Relaxed point defects in Sr4Ti3O10 (I4/mmm)

Each is one defect in a periodic cell, named by the atoms that it adds and removes. Nearby atoms may have rearranged, and its site needn't be the most stable one. Unless it was free, the lattice is the bulk crystal's, which may come from another functional.

One interstitial Si atom (O50SiSr20Ti15, charge +2), loosely relaxed in r2SCAN:
86
Lattice="7.8094 3.9047 0 3.9047 -7.8094 0 1.9523 1.9523 -14.0729" pbc="T T T"
O 7.807 -1.967 -14.059
O 9.742 3.873 -14.054
O 5.831 -0.019 -14.009
O 9.757 -0.042 -13.99
O 3.897 1.921 -13.976
O 11.692 1.915 -14.036
Sr 7.759 -3.889 -12.252
O 5.87 -2.039 -12.155
Sr 3.811 -0.118 -12.25
Sr 7.832 -0.055 -12.225
Sr 11.698 -0.004 -12.19
O 6.016 2.031 -12.198
Sr 7.817 3.907 -12.172
O 5.725 -5.852 -12.103
O 9.809 -2.126 -12.063
O 9.608 1.95 -12.1
Ti 5.679 1.767 -10.475
O 3.888 1.941 -10.409
O 3.877 -1.965 -10.284
Ti 5.88 -2.02 -10.253
O 5.842 -0.057 -10.337
Ti 5.812 -5.866 -10.194
O 5.838 -3.92 -10.18
O 7.817 -2.05 -10.214
O 9.718 -0.042 -10.229
O 9.761 3.9 -10.173
Ti 9.767 -1.892 -10.128
Ti 9.776 2.009 -10.114
O 11.716 -1.912 -10
O 9.905 -4.091 -9.915
O 7.727 1.897 -9.947
Si 7.007 2.878 -8.732
Sr 7.797 -3.89 -8.381
Sr 3.936 -3.639 -8.417
Sr 7.789 -0.14 -8.365
Sr 3.907 0.003 -8.391
O 6.186 -5.784 -8.218
O 5.836 -1.92 -8.241
O 9.611 -1.871 -8.153
O 5.8 1.786 -8.235
O 9.936 1.871 -8.22
Sr 11.855 -2.606 -7.62
O 3.962 -4.14 -5.957
O 7.844 -3.906 -5.862
O 7.765 -0.003 -5.88
O 3.918 0.069 -5.913
Sr 9.653 1.998 -5.755
Sr 5.893 -1.931 -5.711
Sr 5.888 1.991 -5.672
O 7.786 3.859 -5.743
Sr 6.087 -5.764 -5.591
Sr 9.61 -1.917 -5.603
O 3.899 -1.976 -4.072
Ti 3.901 -3.919 -4.027
Ti 3.908 -0.029 -4.004
O 9.763 0.016 -3.963
O 5.856 -3.904 -3.907
Ti 7.841 -3.882 -3.883
O 7.79 -1.95 -3.894
O 1.966 0.012 -3.913
O 5.846 -0.014 -3.873
Ti 7.789 0.031 -3.917
Ti 7.827 3.949 -3.886
O 3.901 -5.853 -3.814
O 9.76 -3.881 -3.819
O 7.79 1.936 -3.848
O 3.936 1.952 -3.841
O 3.882 -3.842 -1.973
Sr 1.926 -1.995 -1.971
Sr 5.855 -1.985 -1.971
O 3.833 -0.129 -1.991
Sr 5.847 -5.845 -1.949
O 7.772 -3.865 -1.934
Sr 9.755 -1.94 -1.917
O 7.857 -0.055 -1.946
Sr 5.863 1.947 -1.939
O 7.861 3.854 -1.91
Ti 3.887 -3.91 -0.071
Ti 3.882 -0.038 -0.137
O 5.841 -0.046 -0.119
O 3.883 1.915 -0.102
O 3.903 -5.877 -0.048
Ti 7.816 -3.943 -0.018
O 9.747 -3.934 -0.034
Ti 7.76 -0.034 -0.013
Ti 7.804 3.886 -0.025

One interstitial Si atom (O50SiSr20Ti15, charge +4), loosely relaxed in r2SCAN:
86
Lattice="7.8094 3.9047 0 3.9047 -7.8094 0 1.9523 1.9523 -14.0729" pbc="T T T"
O 11.734 -1.954 -14.053
O 5.86 -3.922 -13.992
O 9.755 0.015 -14.003
Ti 1.975 1.956 -14.013
O 7.812 1.96 -13.971
Sr 7.81 -3.874 -12.178
O 9.754 -1.976 -12.158
Sr 7.775 -0.058 -12.221
Sr 3.927 -0.01 -12.183
Sr 11.716 -0.018 -12.165
Sr 7.813 3.953 -12.208
O 5.728 -1.915 -12.118
O 2.086 1.861 -12.127
O 5.719 1.94 -12.118
O 9.884 2.025 -12.115
O 7.801 1.952 -10.376
O 7.785 -2.007 -10.302
Ti 9.761 -1.952 -10.263
O 11.721 -1.903 -10.303
Ti 5.895 1.948 -10.301
Ti 9.711 1.961 -10.282
O 5.856 -3.916 -10.239
O 9.775 -3.923 -10.17
Ti 5.798 -1.995 -10.167
O 9.729 0.016 -10.202
Ti 5.918 -5.833 -10.123
O 5.823 0.012 -10.132
O 9.782 3.892 -10.093
O 3.834 -1.979 -9.971
O 3.956 1.968 -9.942
Sr 7.806 -0.299 -8.599
Sr 7.788 4.196 -8.583
Sr 3.891 -3.948 -8.385
Sr 7.814 -3.842 -8.385
Sr 3.918 -0.022 -8.371
O 5.751 -5.798 -8.21
O 5.935 -2.002 -8.214
O 9.759 -1.943 -8.247
O 6.447 1.939 -7.965
O 9.206 1.937 -7.981
Si 7.831 1.94 -7.068
O 7.842 0.568 -6.152
O 7.836 3.314 -6.157
O 7.762 -4.003 -5.891
O 3.929 -3.821 -5.88
O 3.893 -0.002 -5.86
Sr 5.909 -5.868 -5.719
Sr 5.799 -1.968 -5.72
Sr 9.766 -1.935 -5.728
Sr 2.234 -1.956 -5.486
Sr 5.586 1.96 -5.522
O 3.932 -5.92 -4.147
O 7.79 -1.894 -4.148
O 9.777 -3.877 -3.981
Ti 7.786 -3.84 -3.958
O 5.88 0.014 -3.979
Ti 3.938 -3.97 -3.931
O 5.863 -3.91 -3.886
O 1.955 -0.023 -3.89
Ti 3.917 0.006 -3.882
O 9.742 -0.035 -3.935
O 3.958 -1.966 -3.795
Ti 7.802 0.04 -3.796
O 3.866 1.963 -3.804
Ti 7.811 3.871 -3.785
O 7.807 1.949 -3.737
O 3.895 -4.048 -1.974
O 7.844 -3.778 -1.972
O 11.678 -3.778 -1.986
O 7.744 -0.134 -1.974
Sr 5.877 -5.842 -1.923
Sr 1.996 -1.973 -1.89
Sr 5.82 -1.988 -1.928
Sr 9.763 -1.954 -1.903
O 3.995 0.003 -1.941
Sr 5.822 1.99 -1.882
O 1.963 -0.013 -0.104
Ti 3.904 0.004 -0.055
O 9.742 -0.002 -0.084
O 7.805 1.941 -0.112
O 7.812 -5.849 -0.037
Ti 3.886 -3.931 -0.012
O 5.845 -3.913 -0.008
Ti 7.805 -3.884 -0.039
O 3.912 -1.966 -0.041
Ti 7.804 -0.003 0

One interstitial Si atom (O50SiSr20Ti15, charge +3, atomic moments summing to 0.6 μB), loosely relaxed in r2SCAN:
86
Lattice="7.8094 3.9047 0 3.9047 -7.8094 0 1.9523 1.9523 -14.0729" pbc="T T T"
O 5.849 -3.911 -14.039
O 7.787 -1.957 -14.028
O 11.72 -1.945 -14.045
O 5.852 0.013 -14.034
O 9.745 0.02 -14.004
O 7.815 1.957 -13.959
Sr 7.779 -3.915 -12.194
Sr 7.792 -0.084 -12.221
Sr 11.724 -0.072 -12.173
Sr 3.92 0.001 -12.192
Sr 7.843 3.932 -12.199
O 5.675 -1.971 -12.114
O 9.784 -2.048 -12.141
O 2.062 1.856 -12.085
O 5.741 1.991 -12.11
O 9.894 2.007 -12.1
O 7.782 -2.118 -10.34
Ti 5.899 1.907 -10.309
O 7.812 1.864 -10.343
Ti 9.717 1.907 -10.285
O 5.809 -3.968 -10.221
Ti 5.76 -2.06 -10.193
Ti 9.804 -2.049 -10.235
O 11.729 -2.016 -10.238
O 9.764 -0.056 -10.234
O 5.818 -0.045 -10.196
Ti 5.904 -5.899 -10.132
O 9.811 -4 -10.057
O 3.967 1.925 -9.958
O 9.77 3.823 -10.013
O 3.82 -2.024 -9.932
Sr 7.806 -0.426 -8.743
Sr 3.893 -4.006 -8.368
Sr 7.744 -3.883 -8.388
Sr 3.977 -0.02 -8.378
Sr 7.818 4.102 -8.374
O 5.795 -5.816 -8.178
O 5.913 -2.024 -8.223
O 9.746 -1.981 -8.246
O 6.429 1.709 -7.91
O 9.18 1.73 -7.921
Si 7.81 1.53 -7.033
O 7.833 0.101 -6.22
O 7.787 -3.907 -5.871
O 3.901 -3.823 -5.858
O 3.882 0.071 -5.869
O 7.817 4.163 -5.843
Sr 5.847 -5.795 -5.683
Sr 5.862 -1.905 -5.722
Sr 9.767 -1.871 -5.715
Sr 2.205 -1.828 -5.495
Sr 5.604 2.102 -5.507
O 7.793 -1.843 -4.03
O 5.881 0.1 -3.995
O 7.805 2.011 -3.978
Ti 7.807 3.966 -3.965
Ti 3.93 -3.882 -3.918
O 5.859 -3.829 -3.876
Ti 7.778 -3.792 -3.919
O 9.746 -3.819 -3.875
Ti 3.924 0.067 -3.891
O 9.738 0.082 -3.912
O 3.914 -5.779 -3.832
O 3.967 -1.886 -3.833
O 1.97 0.047 -3.828
Ti 7.805 0.085 -3.811
O 3.865 2.019 -3.796
O 7.731 0.009 -1.977
Sr 5.844 -5.829 -1.932
O 3.903 -3.868 -1.928
O 7.8 -3.766 -1.942
Sr 5.827 -1.953 -1.914
Sr 1.977 -1.91 -1.908
Sr 9.8 -1.949 -1.927
O 4.016 0.005 -1.935
Sr 5.852 2.036 -1.909
O 7.785 3.915 -1.935
O 7.817 -5.843 -0.062
O 1.971 0.006 -0.063
Ti 3.921 0.014 -0.059
O 9.729 0.002 -0.091
Ti 3.887 -3.91 -0.021
Ti 7.814 -3.901 -0.023
Ti 0.023 0.001 -0.035
Ti 7.82 0.001 -0.001
O 7.802 1.939 -0.023
